Relaxed structures: In(101) on HfO2(111) (baddeleyite structure)

The metal film is strained to fit the substrate, and the learned potential PET-MAD placed it. DFT then relaxed the substrate's upper half and the film's two nearest planes, with the rest of the film rigid.

The strained film alone (64 In atoms), relaxed in r2SCAN+rVV10:
64
Lattice="-10.3679 6.7019 0 -11.432 -6.7019 0 0 0 29.6748" pbc="T T F"
In -8.515 -2.805 15.119
In -5.781 -1.222 15.446
In -11.196 -4.382 15.48
In -8.329 0.429 15.642
In -10.838 2.238 15.634
In -11.067 -1.115 15.723
In -18.926 0.709 15.666
In -16.235 2.349 15.742
In -13.447 3.956 15.706
In -13.821 -2.756 15.778
In -16.366 -1.026 15.783
In -1.337 -0.259 15.813
In -13.613 0.677 15.765
In -4.034 1.248 15.805
In -9.104 4.77 15.836
In -6.592 2.973 15.859
In -9.379 -3.717 18.157
In -6.749 -2.06 18.295
In -3.477 -0.55 18.423
In -6.124 1.044 18.434
In -8.699 2.774 18.435
In -11.237 4.519 18.443
In -12.104 -5.4 18.476
In -14.786 -3.852 18.549
In -12.009 -2.128 18.51
In -19.914 -0.401 18.526
In -14.602 -0.443 18.487
In -9.312 -0.388 18.486
In -17.191 1.258 18.516
In -11.869 1.35 18.474
In -14.469 3.017 18.519
In -17.366 -2.154 18.561
In -10.457 -5.573 21.223
In -13.049 -3.898 21.223
In -7.599 -3.898 21.223
In -15.64 -2.222 21.223
In -10.191 -2.222 21.223
In -4.741 -2.222 21.223
In -18.232 -0.547 21.223
In -12.782 -0.547 21.223
In -7.333 -0.547 21.223
In -1.883 -0.547 21.223
In -15.374 1.129 21.223
In -9.925 1.129 21.223
In -4.475 1.129 21.223
In -12.516 2.804 21.223
In -7.067 2.804 21.223
In -9.658 4.48 21.223
In -11.131 -3.735 23.922
In -13.723 -2.06 23.922
In -8.273 -2.06 23.922
In -16.315 -0.384 23.922
In -10.865 -0.384 23.922
In -5.415 -0.384 23.922
In -18.907 1.291 23.922
In -13.457 1.291 23.922
In -8.007 1.291 23.922
In -2.557 1.291 23.922
In -16.049 2.967 23.922
In -10.599 2.967 23.922
In -5.149 2.967 23.922
In -13.191 4.642 23.922
In -7.741 4.642 23.922
In -10.333 6.318 23.922

The substrate's slab alone (36 Hf and 72 O atoms), relaxed in r2SCAN+rVV10:
108
Lattice="-10.3679 6.7019 0 -11.432 -6.7019 0 0 0 29.6748" pbc="T T F"
O -15.392 -3.162 5.5
O -8.126 -3.162 5.5
O -11.227 3.54 5.5
O -12.493 -3.838 5.762
O -17.686 -1.296 5.832
O -10.419 -1.296 5.832
O -3.152 -1.296 5.832
O -15.594 2.864 5.762
O -8.328 2.864 5.762
O -13.886 -0.48 6.024
O -6.62 -0.48 6.024
O -9.721 6.222 6.024
Hf -15.737 -1.462 6.432
Hf -8.47 -1.462 6.432
Hf -11.572 5.24 6.432
Hf -12.171 -1.871 6.505
Hf -4.905 -1.871 6.505
Hf -8.006 4.831 6.505
Hf -14.374 -4.4 6.684
Hf -17.475 2.302 6.684
Hf -10.209 2.302 6.684
Hf -11.066 -5.134 6.77
Hf -14.167 1.568 6.77
Hf -6.9 1.568 6.77
O -16.07 0.674 7.08
O -8.803 0.674 7.08
O -1.537 0.674 7.08
O -9.015 -5.136 7.152
O -12.116 1.566 7.152
O -4.849 1.566 7.152
O -14.088 -2.614 7.614
O -6.821 -2.614 7.614
O -9.922 4.088 7.614
O -11.138 -3.276 7.744
O -14.239 3.426 7.744
O -6.973 3.426 7.744
O -19.192 -0.916 8.301
O -11.925 -0.916 8.301
O -4.659 -0.916 8.301
O -16.26 -1.581 8.471
O -8.993 -1.581 8.471
O -12.094 5.121 8.471
O -11.001 -5.796 8.705
O -14.103 0.906 8.705
O -6.836 0.906 8.705
O -17.459 1.838 8.887
O -10.193 1.839 8.887
O -2.926 1.839 8.887
Hf -15.97 0.379 9.336
Hf -8.703 0.379 9.336
Hf -1.436 0.379 9.336
Hf -19.362 0.87 9.251
Hf -12.096 0.87 9.251
Hf -4.829 0.87 9.251
Hf -18.118 -2.291 9.484
Hf -10.852 -2.291 9.484
Hf -13.953 4.411 9.484
Hf -14.723 -2.791 9.625
Hf -7.456 -2.791 9.625
Hf -10.558 3.911 9.625
O -9.312 -3.764 9.939
O -12.413 2.938 9.939
O -5.147 2.938 9.939
O -12.709 -2.826 10.133
O -5.442 -2.826 10.133
O -8.543 3.876 10.133
O -17.827 -0.334 10.354
O -10.56 -0.334 10.354
O -3.294 -0.335 10.354
O -14.895 -0.993 10.532
O -7.629 -0.993 10.532
O -10.73 5.709 10.532
O -12.578 -5.342 11.089
O -15.68 1.36 11.089
O -8.413 1.36 11.089
O -19.999 0.697 11.213
O -12.732 0.697 11.213
O -5.466 0.697 11.213
O -14.691 -3.472 11.7
O -7.424 -3.472 11.7
O -10.731 -2.597 11.739
O -10.525 3.23 11.7
O -13.832 4.105 11.739
O -6.566 4.105 11.739
Hf -9.333 -4.226 12.145
Hf -12.633 -3.486 12.067
Hf -12.434 2.476 12.145
Hf -5.168 2.476 12.145
Hf -15.734 3.216 12.067
Hf -8.467 3.216 12.067
Hf -14.642 -0.042 12.323
Hf -7.376 -0.042 12.323
Hf -0.109 -0.043 12.323
Hf -18.338 -0.458 12.393
Hf -11.071 -0.458 12.393
Hf -3.804 -0.458 12.393
O -12.915 -1.44 12.806
O -5.648 -1.44 12.806
O -8.75 5.262 12.806
O -16.392 -0.623 13.001
O -9.125 -0.623 13.001
O -1.858 -0.623 13.001
O -11.212 -4.779 13.073
O -14.314 1.923 13.073
O -7.047 1.923 13.073
O -18.682 1.24 13.326
O -11.415 1.24 13.326
O -4.149 1.24 13.326

The strained film alone (64 In atoms), relaxed in r2SCAN+rVV10:
64
Lattice="-10.3679 6.7019 0 -11.432 -6.7019 0 0 0 29.6748" pbc="T T F"
In -11.744 -4.059 15.351
In -14.336 -2.384 15.351
In -8.886 -2.384 15.351
In -16.928 -0.708 15.351
In -11.478 -0.708 15.351
In -6.028 -0.708 15.351
In -19.52 0.967 15.351
In -14.07 0.967 15.351
In -8.62 0.967 15.351
In -3.17 0.967 15.351
In -16.662 2.643 15.351
In -11.212 2.643 15.351
In -5.762 2.643 15.351
In -13.804 4.318 15.351
In -8.354 4.318 15.351
In -10.946 5.994 15.351
In -12.602 -5.435 18.109
In -15.194 -3.76 18.109
In -9.744 -3.76 18.109
In -17.786 -2.084 18.109
In -12.336 -2.084 18.109
In -6.886 -2.084 18.109
In -20.378 -0.409 18.109
In -14.928 -0.409 18.109
In -9.478 -0.409 18.109
In -4.028 -0.409 18.109
In -17.52 1.267 18.109
In -12.07 1.267 18.109
In -6.62 1.267 18.109
In -14.662 2.942 18.109
In -9.212 2.942 18.109
In -11.804 4.618 18.109
In -10.76 -5.362 20.855
In -13.352 -3.687 20.855
In -7.902 -3.687 20.855
In -15.944 -2.011 20.855
In -10.494 -2.011 20.855
In -5.044 -2.011 20.855
In -18.536 -0.336 20.855
In -13.086 -0.336 20.855
In -7.636 -0.336 20.855
In -2.186 -0.336 20.855
In -15.678 1.34 20.855
In -10.228 1.34 20.855
In -4.778 1.34 20.855
In -12.82 3.015 20.855
In -7.37 3.015 20.855
In -9.962 4.691 20.855
In -11.434 -3.524 23.554
In -14.026 -1.848 23.554
In -8.576 -1.849 23.554
In -16.618 -0.173 23.554
In -11.168 -0.173 23.554
In -5.718 -0.173 23.554
In -19.21 1.502 23.554
In -13.76 1.502 23.554
In -8.31 1.502 23.554
In -2.86 1.502 23.554
In -16.352 3.178 23.554
In -10.902 3.178 23.554
In -5.452 3.178 23.554
In -13.494 4.853 23.554
In -8.044 4.853 23.554
In -10.636 6.529 23.554
